Relaxed structures: Bi(0001) on V2C(111) (ζ-Fe2N structure)

The metal film is strained to fit the substrate, and the learned potential PET-MAD placed it. DFT then relaxed the substrate's upper half and the film's two nearest planes, with the rest of the film rigid.

The strained film alone (48 Bi atoms), relaxed in r2SCAN+rVV10:
48
Lattice="-3.0155 6.6322 0 -17.1577 -6.6322 0 0 0 31.0187" pbc="T T F"
Bi -10.237 3.482 14.868
Bi -19.184 -1.007 14.981
Bi -5.224 2.994 14.954
Bi -10.444 -0.766 15.137
Bi -1.704 0.607 15.052
Bi -5.155 -0.085 15.234
Bi -14.827 1.162 15.431
Bi -16.097 -3.383 15.45
Bi -7.84 2.463 16.388
Bi -11.797 1.51 16.62
Bi -7.855 -0.807 16.806
Bi -17.778 0.892 16.839
Bi -1.643 3.175 16.861
Bi -11.773 -2.769 17.01
Bi -5.997 5.303 17.028
Bi -14.624 -1.419 17.216
Bi -13.694 -3.914 19.712
Bi -9.404 -2.256 19.712
Bi -17.346 -1.427 19.712
Bi -5.115 -0.598 19.712
Bi -13.057 0.231 19.712
Bi -0.825 1.06 19.712
Bi -8.767 1.889 19.712
Bi -4.478 3.548 19.712
Bi -16.341 -3.637 21.325
Bi -12.052 -1.979 21.325
Bi -7.762 -0.321 21.325
Bi -15.704 0.508 21.325
Bi -3.473 1.337 21.325
Bi -11.415 2.166 21.325
Bi -7.125 3.824 21.325
Bi -2.836 5.482 21.325
Bi -15.336 -5.848 23.723
Bi -11.046 -4.19 23.723
Bi -6.757 -2.532 23.723
Bi -14.699 -1.703 23.723
Bi -2.468 -0.874 23.723
Bi -10.409 -0.045 23.723
Bi -6.12 1.613 23.723
Bi -1.831 3.271 23.723
Bi -13.694 -3.914 25.336
Bi -9.404 -2.256 25.336
Bi -17.346 -1.427 25.336
Bi -5.115 -0.598 25.336
Bi -13.057 0.231 25.336
Bi -0.825 1.06 25.336
Bi -8.767 1.889 25.336
Bi -4.478 3.548 25.336

The substrate's slab alone (36 C and 72 V atoms), relaxed in r2SCAN+rVV10:
108
Lattice="-3.0155 6.6322 0 -17.1577 -6.6322 0 0 0 31.0187" pbc="T T F"
V -17.626 0.775 5.5
V -10.901 0.775 5.5
V -4.177 0.775 5.5
V -14.906 0.414 6.039
V -8.181 0.414 6.039
V -1.457 0.414 6.039
C -13.227 -4.701 6.113
C -14.756 -1.559 6.149
C -8.032 -1.559 6.149
C -9.519 1.931 6.113
C -2.794 1.931 6.113
C -4.323 5.074 6.149
V -12.805 -1.429 6.28
V -6.08 -1.429 6.28
V -2.371 5.203 6.28
V -16.68 -1.666 6.545
V -9.956 -1.666 6.545
V -6.247 4.966 6.545
C -16.632 -3.611 6.844
C -9.908 -3.611 6.844
V -14.647 -3.432 6.836
C -6.199 3.021 6.844
V -10.938 3.2 6.836
V -4.213 3.2 6.836
C -18.098 -0.273 6.992
C -11.374 -0.273 6.992
C -4.649 -0.273 6.992
V -11.858 -3.661 7.198
V -8.149 2.971 7.198
V -1.425 2.971 7.198
V -16.526 -5.524 7.429
V -12.818 1.109 7.429
V -6.093 1.109 7.429
V -16.705 0.838 7.928
V -9.98 0.838 7.928
V -3.256 0.838 7.928
V -14.652 -0.921 8.219
V -7.927 -0.921 8.219
V -4.218 5.711 8.219
V -18.523 -1.198 8.692
V -11.799 -1.198 8.692
V -5.074 -1.198 8.692
V -16.447 -3.101 8.929
V -9.722 -3.101 8.929
V -6.013 3.531 8.929
C -16.924 -6.49 9.151
C -18.432 -3.174 9.151
C -11.707 -3.174 9.151
C -13.215 0.142 9.151
C -6.491 0.142 9.151
C -7.998 3.458 9.151
V -13.692 -3.331 9.323
V -9.983 3.301 9.323
V -3.259 3.301 9.323
V -14.596 1.538 9.69
V -7.872 1.538 9.69
V -1.147 1.538 9.69
C -15.058 -1.956 9.863
C -8.334 -1.956 9.863
C -16.57 1.375 9.874
C -9.846 1.375 9.874
C -3.122 1.375 9.874
C -4.625 4.676 9.863
V -15.543 -5.342 10.079
V -11.834 1.29 10.079
V -5.11 1.29 10.079
V -16.476 -0.606 10.328
V -9.752 -0.606 10.328
V -3.027 -0.606 10.328
V -13.633 -0.881 10.801
V -6.908 -0.881 10.801
V -3.199 5.751 10.801
V -18.3 -2.642 11.092
V -11.576 -2.642 11.092
V -7.867 3.99 11.092
V -15.463 -2.915 11.589
V -8.739 -2.915 11.589
V -5.03 3.717 11.589
V -13.407 -4.777 11.822
V -9.698 1.855 11.822
V -2.973 1.855 11.822
C -16.905 -1.53 12.026
C -10.181 -1.53 12.026
C -6.472 5.102 12.026
V -17.343 -5.005 12.181
C -15.358 -4.826 12.172
V -13.634 1.627 12.181
V -6.91 1.627 12.181
C -11.649 1.806 12.172
C -4.925 1.806 12.172
V -18.324 -0.139 12.467
V -11.6 -0.139 12.467
V -4.876 -0.139 12.467
V -15.476 -0.375 12.741
V -8.751 -0.375 12.741
V -2.027 -0.375 12.741
C -12.036 -3.736 12.907
C -13.524 -0.245 12.87
C -6.8 -0.245 12.87
C -8.327 2.896 12.907
C -1.603 2.896 12.907
C -3.091 6.387 12.87
V -13.375 -2.218 12.973
V -6.65 -2.218 12.973
V -2.941 4.414 12.973
V -17.373 -2.584 13.516
V -10.648 -2.584 13.516
V -6.939 4.048 13.516

The strained film alone (48 Bi atoms), relaxed in r2SCAN+rVV10:
48
Lattice="-3.0155 6.6322 0 -17.1577 -6.6322 0 0 0 31.0187" pbc="T T F"
Bi -13.811 -5.165 15.47
Bi -9.521 -3.507 15.47
Bi -17.463 -2.678 15.47
Bi -5.232 -1.849 15.47
Bi -13.174 -1.02 15.47
Bi -0.942 -0.191 15.47
Bi -8.884 0.638 15.47
Bi -4.595 2.296 15.47
Bi -16.399 -4.943 17.132
Bi -12.11 -3.285 17.132
Bi -7.82 -1.627 17.132
Bi -15.762 -0.798 17.132
Bi -3.531 0.031 17.132
Bi -11.473 0.86 17.132
Bi -7.183 2.518 17.132
Bi -2.894 4.177 17.132
Bi -14.461 -3.147 19.797
Bi -10.171 -1.489 19.797
Bi -18.113 -0.66 19.797
Bi -5.882 0.169 19.797
Bi -13.824 0.998 19.797
Bi -1.592 1.827 19.797
Bi -9.534 2.656 19.797
Bi -5.245 4.314 19.797
Bi -17.108 -2.871 21.41
Bi -12.819 -1.213 21.41
Bi -8.529 0.445 21.41
Bi -16.471 1.275 21.41
Bi -4.24 2.104 21.41
Bi -12.182 2.933 21.41
Bi -7.892 4.591 21.41
Bi -3.603 6.249 21.41
Bi -16.103 -5.081 23.809
Bi -11.813 -3.423 23.809
Bi -7.524 -1.765 23.809
Bi -15.466 -0.936 23.809
Bi -3.235 -0.107 23.809
Bi -11.176 0.722 23.809
Bi -6.887 2.38 23.809
Bi -2.598 4.038 23.809
Bi -14.461 -3.147 25.421
Bi -10.171 -1.489 25.421
Bi -18.113 -0.66 25.421
Bi -5.882 0.169 25.421
Bi -13.824 0.998 25.421
Bi -1.592 1.827 25.421
Bi -9.534 2.656 25.421
Bi -5.245 4.314 25.421
